Relaxed surfaces of AuRhSb2Mg2 (I-42d)

Miller indices refer to the conventional cell with roughly a = 6.3 Å, c = 12.5 Å. A slab's termination, or an adsorbate's site, needn't be the most stable one. Unless it was free, the lattice is the bulk crystal's, which may come from another functional.

A (110) slab (4 Au, 8 Mg, 4 Rh and 8 Sb atoms), relaxed in RPBE:
24
Lattice="7.8705 0 0 -2.5112 7.4591 0 0 0 21.4664" pbc="T T F"
Sb -1.29 6.362 6.974
Au 3.76 0.148 7.177
Sb 4.086 2.971 7.332
Mg 6.439 1.008 7.498
Mg 1.268 4.824 7.54
Rh 6.567 3.781 7.557
Sb 0.161 2.813 9.503
Rh 2.732 3.657 9.543
Au -2.367 7.338 9.467
Mg 2.727 0.883 9.585
Mg 5.354 4.586 9.703
Sb 2.719 6.387 9.721
Sb 3.975 2.657 11.745
Mg 6.61 0.856 11.764
Mg 1.471 4.612 11.881
Rh 1.477 7.387 11.924
Au -1.112 3.608 11.999
Sb -1.095 6.542 11.963
Rh 7.823 0.051 13.909
Mg 2.524 1.094 13.927
Mg 5.183 4.738 13.969
Sb 2.831 6.701 14.134
Au 2.504 3.878 14.289
Sb -0.035 2.633 14.492

A (110) slab with H added as an adsorbate (4 Au, 1 H, 8 Mg, 4 Rh and 8 Sb atoms), relaxed in RPBE with the first 12 atoms held:
25
Lattice="7.8705 0 0 -2.5112 7.4591 0 0 0 21.4664" pbc="T T F"
Sb -1.29 6.362 5.724
Au 3.76 0.148 5.927
Sb 4.086 2.971 6.082
Mg 6.439 1.008 6.248
Rh 6.567 3.781 6.307
Mg 1.268 4.824 6.29
Au -2.367 7.338 8.217
Mg 2.727 0.883 8.335
Sb 0.161 2.813 8.253
Rh 2.732 3.657 8.293
Mg 5.354 4.586 8.453
Sb 2.719 6.387 8.471
Sb 3.951 2.641 10.514
Mg 6.649 0.811 10.595
Mg 1.438 4.63 10.587
Rh 1.463 7.403 10.622
Au -1.128 3.571 10.723
Sb -1.104 6.496 10.707
Mg 2.571 0.916 12.787
Mg 5.256 4.613 12.833
Sb 2.848 6.646 12.825
Rh -2.459 7.316 12.828
Au 2.484 3.755 12.912
Sb -0.079 2.565 13.188
H -1.112 7.127 13.808

A (110) slab with H added as an adsorbate (4 Au, 1 H, 8 Mg, 4 Rh and 8 Sb atoms), relaxed in RPBE with the first 12 atoms held:
25
Lattice="7.8705 0 0 -2.5112 7.4591 0 0 0 21.4664" pbc="T T F"
Sb -1.29 6.362 5.724
Au 3.76 0.148 5.927
Sb 4.086 2.971 6.082
Mg 6.439 1.008 6.248
Rh 6.567 3.781 6.307
Mg 1.268 4.824 6.29
Au -2.367 7.338 8.217
Mg 2.727 0.883 8.335
Sb 0.161 2.813 8.253
Rh 2.732 3.657 8.293
Mg 5.354 4.586 8.453
Sb 2.719 6.387 8.471
Mg 6.625 0.896 10.495
Sb 3.988 2.669 10.476
Rh 1.494 7.39 10.642
Sb -1.077 6.538 10.704
Au -1.105 3.653 10.751
Mg 1.554 4.568 10.786
Rh 7.84 0.066 12.631
Mg 2.61 1.001 12.711
Mg 5.274 4.724 12.828
Sb 2.867 6.657 12.791
Sb 0.108 2.695 13.168
Au 2.691 3.671 13.252
H 4.196 3.577 14.097

A (110) slab with H added as an adsorbate (4 Au, 1 H, 8 Mg, 4 Rh and 8 Sb atoms), relaxed in RPBE with the first 12 atoms held:
25
Lattice="7.8705 0 0 -2.5112 7.4591 0 0 0 21.4664" pbc="T T F"
Sb -1.29 6.362 5.724
Au 3.76 0.148 5.927
Sb 4.086 2.971 6.082
Mg 6.439 1.008 6.248
Rh 6.567 3.781 6.307
Mg 1.268 4.824 6.29
Au -2.367 7.338 8.217
Mg 2.727 0.883 8.335
Sb 0.161 2.813 8.253
Rh 2.732 3.657 8.293
Mg 5.354 4.586 8.453
Sb 2.719 6.387 8.471
Sb 3.967 2.654 10.505
Mg 6.617 0.832 10.551
Mg 1.423 4.63 10.582
Au -1.136 3.587 10.745
Sb -1.104 6.539 10.711
Rh 1.487 7.397 10.663
Mg 2.499 1.007 12.698
Mg 5.233 4.767 12.746
Rh 7.764 0.065 12.786
Au 2.583 3.808 12.902
Sb 2.745 6.634 12.894
Sb 0.001 2.701 13.239
H 7.119 0.435 14.204
